Relaxed crystal structures

Li3EuNb20O31N (P1), relaxed in r2SCAN:
{"group": "P1", "cell": {"a": 8.164, "b": 9.683, "c": 10.038, "alpha": 90.15, "beta": 109.05, "gamma": 90.31}, "sites": [["Eu", "1a", 0.2169, 0.0431, 0.4451], ["Li", "1a", 0.8915, 0.5711, 0.0222], ["Li", "1a", 0.8947, 0.9307, 0.5231], ["Li", "1a", 0.1117, 0.4263, 0.9715], ["Nb", "1a", 0.0826, 0.1291, 0.7892], ["Nb", "1a", 0.8887, 0.6184, 0.6874], ["Nb", "1a", 0.8854, 0.8781, 0.1854], ["Nb", "1a", 0.1028, 0.3838, 0.3096], ["Nb", "1a", 0.1217, 0.6332, 0.4823], ["Nb", "1a", 0.8829, 0.1295, 0.0215], ["Nb", "1a", 0.8726, 0.3686, 0.5128], ["Nb", "1a", 0.1274, 0.8632, 0.9866], ["Nb", "1a", 0.2886, 0.6192, 0.2915], ["Nb", "1a", 0.7133, 0.1155, 0.2091], ["Nb", "1a", 0.7034, 0.386, 0.7051], ["Nb", "1a", 0.288, 0.8763, 0.7928], ["Nb", "1a", 0.2954, 0.107, 0.0979], ["Nb", "1a", 0.7085, 0.6097, 0.3995], ["Nb", "1a", 0.7102, 0.8919, 0.8983], ["Nb", "1a", 0.2887, 0.396, 0.6], ["Nb", "1a", 0.4953, 0.1604, 0.8896], ["Nb", "1a", 0.5073, 0.6454, 0.603], ["Nb", "1a", 0.5151, 0.8551, 0.103], ["Nb", "1a", 0.4954, 0.353, 0.4004], ["O", "1a", 0.0874, 0.4997, 0.6424], ["O", "1a", 0.9086, 0.0028, 0.8548], ["O", "1a", 0.9081, 0.5017, 0.354], ["O", "1a", 0.0933, 1.0003, 0.1471], ["O", "1a", 0.1099, 0.2311, 0.9829], ["O", "1a", 0.901, 0.7388, 0.5177], ["O", "1a", 0.9008, 0.7626, 0.0151], ["O", "1a", 0.1017, 0.2623, 0.4805], ["O", "1a", 0.1094, 0.5013, 0.147], ["O", "1a", 0.9057, 0.0067, 0.3527], ["O", "1a", 0.8926, 0.4935, 0.8497], ["N", "1a", 0.1255, 1.0048, 0.6623], ["O", "1a", 0.1029, 0.7479, 0.815], ["O", "1a", 0.8838, 0.2493, 0.6832], ["O", "1a", 0.8957, 0.2502, 0.1866], ["O", "1a", 0.1158, 0.7615, 0.3217], ["O", "1a", 0.2842, 0.2304, 0.2816], ["O", "1a", 0.7153, 0.7422, 0.2292], ["O", "1a", 0.7149, 0.7551, 0.7294], ["O", "1a", 0.2817, 0.2613, 0.7765], ["O", "1a", 0.2997, 0.7494, 0.1269], ["O", "1a", 0.699, 0.245, 0.3758], ["O", "1a", 0.7071, 0.2518, 0.8803], ["O", "1a", 0.2996, 0.755, 0.6257], ["O", "1a", 0.4943, 0.2283, 0.0748], ["O", "1a", 0.5097, 0.727, 0.4229], ["O", "1a", 0.5076, 0.7773, 0.9184], ["O", "1a", 0.479, 0.2648, 0.5771], ["O", "1a", 0.4919, 0.5028, 0.2672], ["O", "1a", 0.4996, 0.0067, 0.2356], ["O", "1a", 0.5019, 0.4957, 0.7381], ["O", "1a", 0.4956, 1.0035, 0.7645]]}

Li3GdNb20O32 (P1), relaxed in r2SCAN:
{"group": "P1", "cell": {"a": 8.155, "b": 9.473, "c": 10.124, "alpha": 89.97, "beta": 109.43, "gamma": 90.13}, "sites": [["Gd", "1a", 0.1947, 0.0326, 0.4525], ["Li", "1a", 0.8829, 0.5601, 0.0218], ["Li", "1a", 0.8819, 0.9407, 0.5264], ["Li", "1a", 0.1173, 0.4342, 0.9735], ["Nb", "1a", 0.1081, 0.1231, 0.8165], ["Nb", "1a", 0.8913, 0.6246, 0.6887], ["Nb", "1a", 0.8858, 0.8725, 0.18], ["Nb", "1a", 0.1023, 0.3829, 0.316], ["Nb", "1a", 0.123, 0.637, 0.4828], ["Nb", "1a", 0.8778, 0.1337, 0.0182], ["Nb", "1a", 0.8769, 0.3627, 0.5178], ["Nb", "1a", 0.1224, 0.8636, 0.9816], ["Nb", "1a", 0.2892, 0.6134, 0.2923], ["Nb", "1a", 0.7101, 0.1139, 0.2068], ["Nb", "1a", 0.7081, 0.3791, 0.7051], ["Nb", "1a", 0.2918, 0.8881, 0.7936], ["Nb", "1a", 0.2935, 0.104, 0.1059], ["Nb", "1a", 0.7075, 0.6113, 0.3957], ["Nb", "1a", 0.7051, 0.8891, 0.8924], ["Nb", "1a", 0.2925, 0.3977, 0.6073], ["Nb", "1a", 0.4941, 0.1533, 0.9031], ["Nb", "1a", 0.4972, 0.6506, 0.5956], ["Nb", "1a", 0.502, 0.8485, 0.0965], ["Nb", "1a", 0.4945, 0.3455, 0.4021], ["O", "1a", 0.089, 0.5039, 0.6435], ["O", "1a", 0.9106, 0.0003, 0.8566], ["O", "1a", 0.9099, 0.5016, 0.3566], ["O", "1a", 0.0904, -0.0045, 0.1469], ["O", "1a", 0.1057, 0.2394, 0.989], ["O", "1a", 0.8955, 0.7424, 0.5156], ["O", "1a", 0.8951, 0.7562, 0.0115], ["O", "1a", 0.1081, 0.2526, 0.4873], ["O", "1a", 0.1048, 0.496, 0.1493], ["O", "1a", 0.911, 0.0006, 0.3514], ["O", "1a", 0.8936, 0.4979, 0.8457], ["O", "1a", 0.1112, 0.0072, 0.6448], ["O", "1a", 0.1069, 0.7502, 0.81], ["O", "1a", 0.8938, 0.2457, 0.6859], ["O", "1a", 0.8938, 0.2501, 0.1862], ["O", "1a", 0.1165, 0.7637, 0.3185], ["O", "1a", 0.2817, 0.2143, 0.2985], ["O", "1a", 0.7145, 0.736, 0.224], ["O", "1a", 0.7149, 0.762, 0.7236], ["O", "1a", 0.2848, 0.2661, 0.7797], ["O", "1a", 0.2959, 0.7377, 0.12], ["O", "1a", 0.7035, 0.2409, 0.3774], ["O", "1a", 0.7036, 0.2548, 0.8755], ["O", "1a", 0.2973, 0.7851, 0.6033], ["O", "1a", 0.4909, 0.2284, 0.0838], ["O", "1a", 0.5108, 0.7315, 0.4178], ["O", "1a", 0.5063, 0.7699, 0.9152], ["O", "1a", 0.4823, 0.2647, 0.5807], ["O", "1a", 0.4963, 0.4976, 0.2696], ["O", "1a", 0.5068, -0.0027, 0.2384], ["O", "1a", 0.5107, 0.5, 0.7359], ["O", "1a", 0.4944, 1.0041, 0.7621]]}

Li2LaGdNb20O32 (P1), relaxed in r2SCAN:
{"group": "P1", "cell": {"a": 8.162, "b": 9.355, "c": 10.12, "alpha": 90.24, "beta": 109.38, "gamma": 90.16}, "sites": [["Gd", "1a", 0.1873, 0.0224, 0.4515], ["Li", "1a", 0.88, 0.5572, 0.0228], ["La", "1a", 0.7848, 0.9775, 0.5491], ["Li", "1a", 0.1233, 0.4423, 0.9778], ["Nb", "1a", 0.1178, 0.1303, 0.8236], ["Nb", "1a", 0.8927, 0.62, 0.683], ["Nb", "1a", 0.8819, 0.8696, 0.1755], ["Nb", "1a", 0.1079, 0.3796, 0.3175], ["Nb", "1a", 0.123, 0.6384, 0.4825], ["Nb", "1a", 0.8786, 0.1362, 0.0186], ["Nb", "1a", 0.8772, 0.3624, 0.5169], ["Nb", "1a", 0.1226, 0.8645, 0.9808], ["Nb", "1a", 0.2908, 0.6177, 0.2937], ["Nb", "1a", 0.7087, 0.1104, 0.204], ["Nb", "1a", 0.71, 0.3837, 0.7064], ["Nb", "1a", 0.291, 0.8918, 0.7932], ["Nb", "1a", 0.2963, 0.1049, 0.1106], ["Nb", "1a", 0.7065, 0.6054, 0.3929], ["Nb", "1a", 0.7044, 0.8943, 0.892], ["Nb", "1a", 0.2945, 0.395, 0.6082], ["Nb", "1a", 0.5056, 0.1533, 0.9078], ["Nb", "1a", 0.4904, 0.6515, 0.5913], ["Nb", "1a", 0.4939, 0.8477, 0.0909], ["Nb", "1a", 0.5071, 0.3492, 0.4082], ["O", "1a", 0.0895, 0.5015, 0.6438], ["O", "1a", 0.9104, 0.0036, 0.8515], ["O", "1a", 0.9109, 0.4989, 0.3559], ["O", "1a", 0.0887, 0.9965, 0.1472], ["O", "1a", 0.11, 0.2445, 0.9941], ["O", "1a", 0.8932, 0.75, 0.5129], ["O", "1a", 0.8925, 0.7551, 0.0064], ["O", "1a", 0.108, 0.2492, 0.4878], ["O", "1a", 0.1049, 0.4976, 0.1536], ["O", "1a", 0.903, -0.0048, 0.353], ["O", "1a", 0.8979, 0.5014, 0.8474], ["O", "1a", 0.0976, 0.0077, 0.6447], ["O", "1a", 0.1063, 0.7523, 0.8065], ["O", "1a", 0.8813, 0.2321, 0.6799], ["O", "1a", 0.8945, 0.2492, 0.192], ["O", "1a", 0.1183, 0.7691, 0.3193], ["O", "1a", 0.2838, 0.215, 0.2993], ["O", "1a", 0.7114, 0.7328, 0.218], ["O", "1a", 0.7156, 0.7805, 0.7048], ["O", "1a", 0.2888, 0.2689, 0.7832], ["O", "1a", 0.293, 0.7353, 0.1173], ["O", "1a", 0.704, 0.2144, 0.3956], ["O", "1a", 0.7076, 0.2647, 0.8817], ["O", "1a", 0.2948, 0.7921, 0.5987], ["O", "1a", 0.4914, 0.2306, 0.0869], ["O", "1a", 0.5203, 0.7407, 0.4193], ["O", "1a", 0.507, 0.7695, 0.9118], ["O", "1a", 0.4827, 0.2616, 0.5823], ["O", "1a", 0.4875, 0.4977, 0.2645], ["O", "1a", 0.5131, 0.9925, 0.2469], ["O", "1a", 0.513, 0.5034, 0.7358], ["O", "1a", 0.4913, 0.0083, 0.7544]]}

Li3LaGdNb19O32 (P1), relaxed in r2SCAN:
{"group": "P1", "cell": {"a": 8.212, "b": 9.491, "c": 10.194, "alpha": 90.18, "beta": 109.52, "gamma": 90.62}, "sites": [["Gd", "1a", 0.5017, 0.1985, 0.8682], ["La", "1a", 0.7691, 0.9642, 0.5364], ["Li", "1a", 0.1035, 0.0615, 0.4737], ["Li", "1a", 0.9014, 0.5668, 0.024], ["Li", "1a", 0.1262, 0.4343, 0.979], ["Nb", "1a", 0.0945, 0.1334, 0.8097], ["Nb", "1a", 0.8966, 0.6205, 0.6834], ["Nb", "1a", 0.8889, 0.8747, 0.1807], ["Nb", "1a", 0.1059, 0.3824, 0.3175], ["Nb", "1a", 0.123, 0.6399, 0.4789], ["Nb", "1a", 0.8957, 0.1333, 0.0289], ["Nb", "1a", 0.8741, 0.3638, 0.5141], ["Nb", "1a", 0.128, 0.8698, 0.9805], ["Nb", "1a", 0.2909, 0.6225, 0.2949], ["Nb", "1a", 0.7115, 0.1118, 0.2041], ["Nb", "1a", 0.7193, 0.3883, 0.7114], ["Nb", "1a", 0.2886, 0.8897, 0.7866], ["Nb", "1a", 0.3107, 0.1193, 0.1353], ["Nb", "1a", 0.706, 0.6011, 0.3935], ["Nb", "1a", 0.7116, 0.8955, 0.8961], ["Nb", "1a", 0.2839, 0.3962, 0.5988], ["Nb", "1a", 0.4939, 0.6461, 0.5957], ["Nb", "1a", 0.5122, 0.8366, 0.0953], ["Nb", "1a", 0.5085, 0.3523, 0.417], ["O", "1a", 0.086, 0.5062, 0.6361], ["O", "1a", 0.9125, 0.0033, 0.8564], ["O", "1a", 0.9071, 0.4976, 0.3549], ["O", "1a", 0.0929, 0.9977, 0.1472], ["O", "1a", 0.1308, 0.2342, 0.9954], ["O", "1a", 0.8921, 0.7451, 0.512], ["O", "1a", 0.901, 0.7608, 0.0088], ["O", "1a", 0.0978, 0.2584, 0.4817], ["O", "1a", 0.1133, 0.4963, 0.1535], ["O", "1a", 0.883, 0.9921, 0.3524], ["O", "1a", 0.9111, 0.505, 0.8484], ["O", "1a", 0.0856, 1.001, 0.6503], ["O", "1a", 0.106, 0.7547, 0.811], ["O", "1a", 0.8745, 0.2275, 0.6724], ["O", "1a", 0.8971, 0.2484, 0.1958], ["O", "1a", 0.1065, 0.7545, 0.3098], ["O", "1a", 0.2828, 0.2334, 0.2871], ["O", "1a", 0.7153, 0.731, 0.22], ["O", "1a", 0.7208, 0.7753, 0.7069], ["O", "1a", 0.2387, 0.2779, 0.7671], ["O", "1a", 0.2957, 0.7515, 0.124], ["O", "1a", 0.696, 0.2199, 0.3923], ["O", "1a", 0.7606, 0.2708, 0.8934], ["O", "1a", 0.2958, 0.7619, 0.6203], ["O", "1a", 0.4904, 0.2208, 0.0884], ["O", "1a", 0.5266, 0.737, 0.4254], ["O", "1a", 0.5034, 0.7738, 0.9123], ["O", "1a", 0.4871, 0.2667, 0.5935], ["O", "1a", 0.4849, 0.4972, 0.2693], ["O", "1a", 0.5041, 0.9933, 0.2376], ["O", "1a", 0.5141, 0.4971, 0.7395], ["O", "1a", 0.4978, 0.9941, 0.7621]]}

Li2GdAlNb20O32 (P1), relaxed in r2SCAN:
{"group": "P1", "cell": {"a": 8.143, "b": 9.559, "c": 10.111, "alpha": 90.02, "beta": 109.71, "gamma": 89.86}, "sites": [["Gd", "1a", 0.2926, 0.0759, 0.5055], ["Li", "1a", 0.8818, 0.5639, 0.0225], ["Al", "1a", 0.9349, 0.9284, 0.5133], ["Li", "1a", 0.1157, 0.4324, 0.9751], ["Nb", "1a", 0.1134, 0.1261, 0.8239], ["Nb", "1a", 0.8896, 0.6202, 0.6874], ["Nb", "1a", 0.889, 0.8741, 0.175], ["Nb", "1a", 0.107, 0.3807, 0.3175], ["Nb", "1a", 0.1241, 0.6355, 0.4808], ["Nb", "1a", 0.8768, 0.1339, 0.0166], ["Nb", "1a", 0.8796, 0.3645, 0.5198], ["Nb", "1a", 0.1239, 0.8643, 0.9818], ["Nb", "1a", 0.2854, 0.612, 0.2902], ["Nb", "1a", 0.7114, 0.1156, 0.2053], ["Nb", "1a", 0.7098, 0.3814, 0.7064], ["Nb", "1a", 0.2949, 0.8857, 0.7981], ["Nb", "1a", 0.2945, 0.1011, 0.1089], ["Nb", "1a", 0.7046, 0.6072, 0.3935], ["Nb", "1a", 0.704, 0.8942, 0.8891], ["Nb", "1a", 0.2939, 0.4026, 0.6111], ["Nb", "1a", 0.5055, 0.147, 0.9072], ["Nb", "1a", 0.4961, 0.6503, 0.5937], ["Nb", "1a", 0.4993, 0.8485, 0.0957], ["Nb", "1a", 0.5117, 0.3538, 0.4066], ["O", "1a", 0.0923, 0.5058, 0.6469], ["O", "1a", 0.9107, 0.0017, 0.854], ["O", "1a", 0.9111, 0.4997, 0.3569], ["O", "1a", 0.0909, 0.9949, 0.1451], ["O", "1a", 0.1082, 0.2395, 0.992], ["O", "1a", 0.8933, 0.755, 0.5164], ["O", "1a", 0.8923, 0.7589, 0.0086], ["O", "1a", 0.1155, 0.2542, 0.4918], ["O", "1a", 0.1031, 0.4921, 0.1492], ["O", "1a", 0.9102, 0.9983, 0.3547], ["O", "1a", 0.8941, 0.501, 0.8473], ["O", "1a", 0.1038, 1.0065, 0.6397], ["O", "1a", 0.1035, 0.7555, 0.8055], ["O", "1a", 0.8976, 0.2497, 0.6905], ["O", "1a", 0.8973, 0.2475, 0.1902], ["O", "1a", 0.106, 0.7515, 0.3094], ["O", "1a", 0.2926, 0.2143, 0.3058], ["O", "1a", 0.7167, 0.7395, 0.2239], ["O", "1a", 0.7116, 0.7617, 0.719], ["O", "1a", 0.2863, 0.2585, 0.777], ["O", "1a", 0.296, 0.735, 0.1175], ["O", "1a", 0.7084, 0.2364, 0.3828], ["O", "1a", 0.703, 0.2585, 0.8774], ["O", "1a", 0.2947, 0.7828, 0.6035], ["O", "1a", 0.4897, 0.2254, 0.0838], ["O", "1a", 0.5101, 0.7291, 0.4155], ["O", "1a", 0.5102, 0.7709, 0.9142], ["O", "1a", 0.4797, 0.2589, 0.5821], ["O", "1a", 0.493, 0.4974, 0.2636], ["O", "1a", 0.515, 0.9955, 0.2407], ["O", "1a", 0.5136, 0.501, 0.7375], ["O", "1a", 0.4793, 0.0077, 0.7422]]}

Li2GdScNb20O32 (P1), relaxed in r2SCAN:
{"group": "P1", "cell": {"a": 8.171, "b": 9.19, "c": 10.219, "alpha": 90.4, "beta": 109.51, "gamma": 89.76}, "sites": [["Gd", "1a", 0.2145, 0.0242, 0.4494], ["Li", "1a", 0.8725, 0.5492, 0.0169], ["Sc", "1a", 0.8514, 0.9967, 0.5261], ["Li", "1a", 0.1247, 0.4489, 0.9767], ["Nb", "1a", 0.1133, 0.13, 0.8239], ["Nb", "1a", 0.8887, 0.625, 0.6811], ["Nb", "1a", 0.8845, 0.8687, 0.1748], ["Nb", "1a", 0.1066, 0.3795, 0.3181], ["Nb", "1a", 0.1216, 0.6424, 0.483], ["Nb", "1a", 0.8778, 0.1382, 0.0186], ["Nb", "1a", 0.8788, 0.363, 0.5171], ["Nb", "1a", 0.1229, 0.8613, 0.9796], ["Nb", "1a", 0.2867, 0.6143, 0.2923], ["Nb", "1a", 0.7089, 0.1116, 0.2035], ["Nb", "1a", 0.7089, 0.3797, 0.703], ["Nb", "1a", 0.2918, 0.8902, 0.7939], ["Nb", "1a", 0.2962, 0.1038, 0.1086], ["Nb", "1a", 0.7045, 0.611, 0.3933], ["Nb", "1a", 0.7049, 0.8929, 0.8921], ["Nb", "1a", 0.2932, 0.395, 0.6082], ["Nb", "1a", 0.5034, 0.1566, 0.9086], ["Nb", "1a", 0.4929, 0.6533, 0.591], ["Nb", "1a", 0.4936, 0.8442, 0.0891], ["Nb", "1a", 0.5108, 0.3442, 0.4099], ["O", "1a", 0.0884, 0.504, 0.6421], ["O", "1a", 0.9122, 0.0019, 0.8567], ["O", "1a", 0.9112, 0.5018, 0.3578], ["O", "1a", 0.0895, 0.9956, 0.1446], ["O", "1a", 0.1101, 0.247, 0.9926], ["O", "1a", 0.88, 0.769, 0.5142], ["O", "1a", 0.8927, 0.7515, 0.0079], ["O", "1a", 0.1093, 0.2467, 0.487], ["O", "1a", 0.0996, 0.4966, 0.1523], ["O", "1a", 0.9166, 0.9987, 0.3537], ["O", "1a", 0.8956, 0.4999, 0.8415], ["O", "1a", 0.0997, 0.0089, 0.6415], ["O", "1a", 0.107, 0.749, 0.8055], ["O", "1a", 0.8802, 0.2247, 0.675], ["O", "1a", 0.8911, 0.2539, 0.1904], ["O", "1a", 0.1226, 0.7737, 0.3212], ["O", "1a", 0.2841, 0.2093, 0.3011], ["O", "1a", 0.7146, 0.7328, 0.2199], ["O", "1a", 0.7102, 0.7704, 0.7155], ["O", "1a", 0.2849, 0.2714, 0.7827], ["O", "1a", 0.2939, 0.7281, 0.1144], ["O", "1a", 0.7123, 0.2012, 0.4038], ["O", "1a", 0.706, 0.2671, 0.8813], ["O", "1a", 0.2964, 0.7971, 0.5972], ["O", "1a", 0.4912, 0.2335, 0.0869], ["O", "1a", 0.5091, 0.7381, 0.4168], ["O", "1a", 0.5072, 0.766, 0.9119], ["O", "1a", 0.4781, 0.2558, 0.5795], ["O", "1a", 0.4898, 0.4952, 0.2686], ["O", "1a", 0.5129, 0.9914, 0.2416], ["O", "1a", 0.5123, 0.5008, 0.7331], ["O", "1a", 0.4894, 0.0088, 0.7589]]}

Li2GdScNb20O32 (P1), relaxed in HSE06:
{"group": "P1", "cell": {"a": 8.138, "b": 9.172, "c": 10.187, "alpha": 90.35, "beta": 109.25, "gamma": 89.86}, "sites": [["Gd", "1a", 0.2119, 0.025, 0.4442], ["Li", "1a", 0.8767, 0.5512, 0.0171], ["Sc", "1a", 0.8541, 0.9985, 0.5278], ["Li", "1a", 0.1208, 0.4459, 0.9767], ["Nb", "1a", 0.1143, 0.1284, 0.8237], ["Nb", "1a", 0.8883, 0.6234, 0.6816], ["Nb", "1a", 0.8839, 0.8696, 0.1753], ["Nb", "1a", 0.1073, 0.3812, 0.3184], ["Nb", "1a", 0.123, 0.6426, 0.4843], ["Nb", "1a", 0.8769, 0.1376, 0.0183], ["Nb", "1a", 0.878, 0.363, 0.5168], ["Nb", "1a", 0.1242, 0.8612, 0.9806], ["Nb", "1a", 0.2866, 0.6149, 0.2926], ["Nb", "1a", 0.7095, 0.1125, 0.2029], ["Nb", "1a", 0.7091, 0.3784, 0.7029], ["Nb", "1a", 0.2907, 0.8897, 0.794], ["Nb", "1a", 0.2943, 0.1042, 0.1048], ["Nb", "1a", 0.7062, 0.611, 0.3971], ["Nb", "1a", 0.7068, 0.8916, 0.896], ["Nb", "1a", 0.2917, 0.3953, 0.6057], ["Nb", "1a", 0.4974, 0.1566, 0.907], ["Nb", "1a", 0.4964, 0.6529, 0.5925], ["Nb", "1a", 0.501, 0.8441, 0.0919], ["Nb", "1a", 0.508, 0.3451, 0.4097], ["O", "1a", 0.088, 0.503, 0.6413], ["O", "1a", 0.9131, 0.0003, 0.8585], ["O", "1a", 0.9119, 0.503, 0.3598], ["O", "1a", 0.0894, 0.9964, 0.1442], ["O", "1a", 0.1086, 0.2456, 0.9921], ["O", "1a", 0.8804, 0.7691, 0.5168], ["O", "1a", 0.8941, 0.7521, 0.0091], ["O", "1a", 0.1083, 0.2475, 0.4859], ["O", "1a", 0.1014, 0.4978, 0.1528], ["O", "1a", 0.9149, 0.9996, 0.3536], ["O", "1a", 0.8944, 0.4976, 0.8414], ["O", "1a", 0.1014, 0.0079, 0.6414], ["O", "1a", 0.1069, 0.749, 0.8068], ["O", "1a", 0.8786, 0.2229, 0.6734], ["O", "1a", 0.8918, 0.2535, 0.1899], ["O", "1a", 0.1234, 0.7738, 0.3221], ["O", "1a", 0.2841, 0.2111, 0.3003], ["O", "1a", 0.715, 0.7339, 0.2229], ["O", "1a", 0.7103, 0.7665, 0.7191], ["O", "1a", 0.2844, 0.2704, 0.7812], ["O", "1a", 0.2958, 0.7312, 0.1159], ["O", "1a", 0.7112, 0.204, 0.402], ["O", "1a", 0.7046, 0.2632, 0.88], ["O", "1a", 0.298, 0.7953, 0.5985], ["O", "1a", 0.4939, 0.2332, 0.0863], ["O", "1a", 0.5093, 0.7375, 0.4188], ["O", "1a", 0.5039, 0.7668, 0.9132], ["O", "1a", 0.4777, 0.2563, 0.5786], ["O", "1a", 0.4914, 0.4964, 0.2713], ["O", "1a", 0.5088, 0.9929, 0.2378], ["O", "1a", 0.5113, 0.4992, 0.7309], ["O", "1a", 0.4937, 0.0071, 0.7641]]}

Li2GdHfNb20O32 (P1), relaxed in r2SCAN:
{"group": "P1", "cell": {"a": 8.166, "b": 9.084, "c": 10.302, "alpha": 90.92, "beta": 109.21, "gamma": 89.29}, "sites": [["Gd", "1a", 0.2308, 0.0229, 0.449], ["Li", "1a", 0.8682, 0.5442, 0.0143], ["Hf", "1a", 0.8588, 0.0107, 0.5265], ["Li", "1a", 0.1254, 0.4539, 0.9779], ["Nb", "1a", 0.1139, 0.1299, 0.8265], ["Nb", "1a", 0.8858, 0.6239, 0.6808], ["Nb", "1a", 0.8861, 0.8683, 0.1751], ["Nb", "1a", 0.1086, 0.3785, 0.3182], ["Nb", "1a", 0.1251, 0.6442, 0.4857], ["Nb", "1a", 0.8778, 0.1405, 0.0194], ["Nb", "1a", 0.8778, 0.3666, 0.516], ["Nb", "1a", 0.124, 0.8594, 0.9788], ["Nb", "1a", 0.2827, 0.6141, 0.2894], ["Nb", "1a", 0.7073, 0.1135, 0.2009], ["Nb", "1a", 0.7052, 0.3769, 0.7028], ["Nb", "1a", 0.2954, 0.8859, 0.7953], ["Nb", "1a", 0.2964, 0.1044, 0.1082], ["Nb", "1a", 0.7005, 0.6156, 0.3942], ["Nb", "1a", 0.7064, 0.8932, 0.8961], ["Nb", "1a", 0.2899, 0.3921, 0.6055], ["Nb", "1a", 0.5007, 0.159, 0.9087], ["Nb", "1a", 0.5119, 0.6484, 0.5921], ["Nb", "1a", 0.4943, 0.8424, 0.0897], ["Nb", "1a", 0.5118, 0.3466, 0.4127], ["O", "1a", 0.0868, 0.5041, 0.6402], ["O", "1a", 0.913, 0.0011, 0.8586], ["O", "1a", 0.9123, 0.5052, 0.3611], ["O", "1a", 0.0895, 0.9958, 0.1427], ["O", "1a", 0.1109, 0.2492, 0.9934], ["O", "1a", 0.8699, 0.7831, 0.5174], ["O", "1a", 0.8936, 0.7497, 0.0088], ["O", "1a", 0.1048, 0.2432, 0.4849], ["O", "1a", 0.0941, 0.4991, 0.1523], ["O", "1a", 0.9203, 1.0022, 0.3546], ["O", "1a", 0.8957, 0.4942, 0.8391], ["O", "1a", 0.105, 0.0081, 0.6415], ["O", "1a", 0.1074, 0.7474, 0.8051], ["O", "1a", 0.8719, 0.2078, 0.6639], ["O", "1a", 0.888, 0.2572, 0.1897], ["O", "1a", 0.1253, 0.7789, 0.3257], ["O", "1a", 0.2834, 0.2079, 0.3003], ["O", "1a", 0.7163, 0.7358, 0.2218], ["O", "1a", 0.7096, 0.7697, 0.7202], ["O", "1a", 0.2821, 0.2699, 0.7817], ["O", "1a", 0.2938, 0.7243, 0.1114], ["O", "1a", 0.7121, 0.1962, 0.405], ["O", "1a", 0.7043, 0.2689, 0.8835], ["O", "1a", 0.3008, 0.7927, 0.6009], ["O", "1a", 0.4905, 0.2365, 0.0865], ["O", "1a", 0.4966, 0.7447, 0.4134], ["O", "1a", 0.5091, 0.7632, 0.914], ["O", "1a", 0.4756, 0.2472, 0.577], ["O", "1a", 0.4908, 0.4982, 0.27], ["O", "1a", 0.5123, 0.9925, 0.2406], ["O", "1a", 0.5027, 0.4959, 0.7313], ["O", "1a", 0.492, 0.0075, 0.7625]]}

Li2GdScNb20O32 (P1), relaxed in r2SCAN:
{"group": "P1", "cell": {"a": 8.154, "b": 9.409, "c": 10.06, "alpha": 90.28, "beta": 109.34, "gamma": 89.74}, "sites": [["Gd", "1a", 0.1944, 0.0274, 0.4497], ["Li", "1a", 0.8802, 0.5565, 0.0248], ["Li", "1a", 0.8785, 0.9458, 0.5247], ["Sc", "1a", 0.1634, 0.441, 0.9558], ["Nb", "1a", 0.1038, 0.1222, 0.8197], ["Nb", "1a", 0.8831, 0.6305, 0.678], ["Nb", "1a", 0.8795, 0.869, 0.1765], ["Nb", "1a", 0.1072, 0.3773, 0.3212], ["Nb", "1a", 0.1229, 0.6383, 0.4796], ["Nb", "1a", 0.8752, 0.1364, 0.02], ["Nb", "1a", 0.8784, 0.3627, 0.5183], ["Nb", "1a", 0.1217, 0.861, 0.9795], ["Nb", "1a", 0.2906, 0.6082, 0.2892], ["Nb", "1a", 0.7094, 0.1126, 0.2078], ["Nb", "1a", 0.7106, 0.3857, 0.7069], ["Nb", "1a", 0.2889, 0.8944, 0.7903], ["Nb", "1a", 0.2963, 0.0956, 0.113], ["Nb", "1a", 0.7066, 0.6087, 0.3944], ["Nb", "1a", 0.705, 0.8925, 0.8932], ["Nb", "1a", 0.2959, 0.4044, 0.6154], ["Nb", "1a", 0.4998, 0.1581, 0.9073], ["Nb", "1a", 0.4923, 0.655, 0.5903], ["Nb", "1a", 0.4917, 0.8442, 0.0884], ["Nb", "1a", 0.5033, 0.3455, 0.4077], ["O", "1a", 0.0881, 0.5082, 0.6449], ["O", "1a", 0.9102, 0.0015, 0.856], ["O", "1a", 0.9118, 0.4995, 0.3553], ["O", "1a", 0.0887, 0.9932, 0.1484], ["O", "1a", 0.1093, 0.2447, 0.997], ["O", "1a", 0.895, 0.7467, 0.5092], ["O", "1a", 0.8938, 0.753, 0.007], ["O", "1a", 0.1181, 0.2547, 0.4952], ["O", "1a", 0.1139, 0.4816, 0.1414], ["O", "1a", 0.9109, 0.9984, 0.3507], ["O", "1a", 0.9209, 0.4965, 0.8532], ["O", "1a", 0.1081, 0.0171, 0.6444], ["O", "1a", 0.1068, 0.7524, 0.802], ["O", "1a", 0.8941, 0.2489, 0.6902], ["O", "1a", 0.8946, 0.2495, 0.1935], ["O", "1a", 0.1126, 0.7562, 0.3074], ["O", "1a", 0.2871, 0.2077, 0.3061], ["O", "1a", 0.7104, 0.7334, 0.2179], ["O", "1a", 0.7119, 0.7652, 0.7193], ["O", "1a", 0.2792, 0.2991, 0.8141], ["O", "1a", 0.292, 0.7117, 0.0977], ["O", "1a", 0.7068, 0.2327, 0.3847], ["O", "1a", 0.7056, 0.2665, 0.8843], ["O", "1a", 0.2928, 0.7977, 0.5905], ["O", "1a", 0.4836, 0.23, 0.09], ["O", "1a", 0.505, 0.7313, 0.4092], ["O", "1a", 0.5049, 0.7702, 0.9067], ["O", "1a", 0.4861, 0.2702, 0.5887], ["O", "1a", 0.4937, 0.4899, 0.2631], ["O", "1a", 0.5114, 0.9901, 0.2398], ["O", "1a", 0.5158, 0.509, 0.7401], ["O", "1a", 0.4905, 0.0134, 0.7608]]}
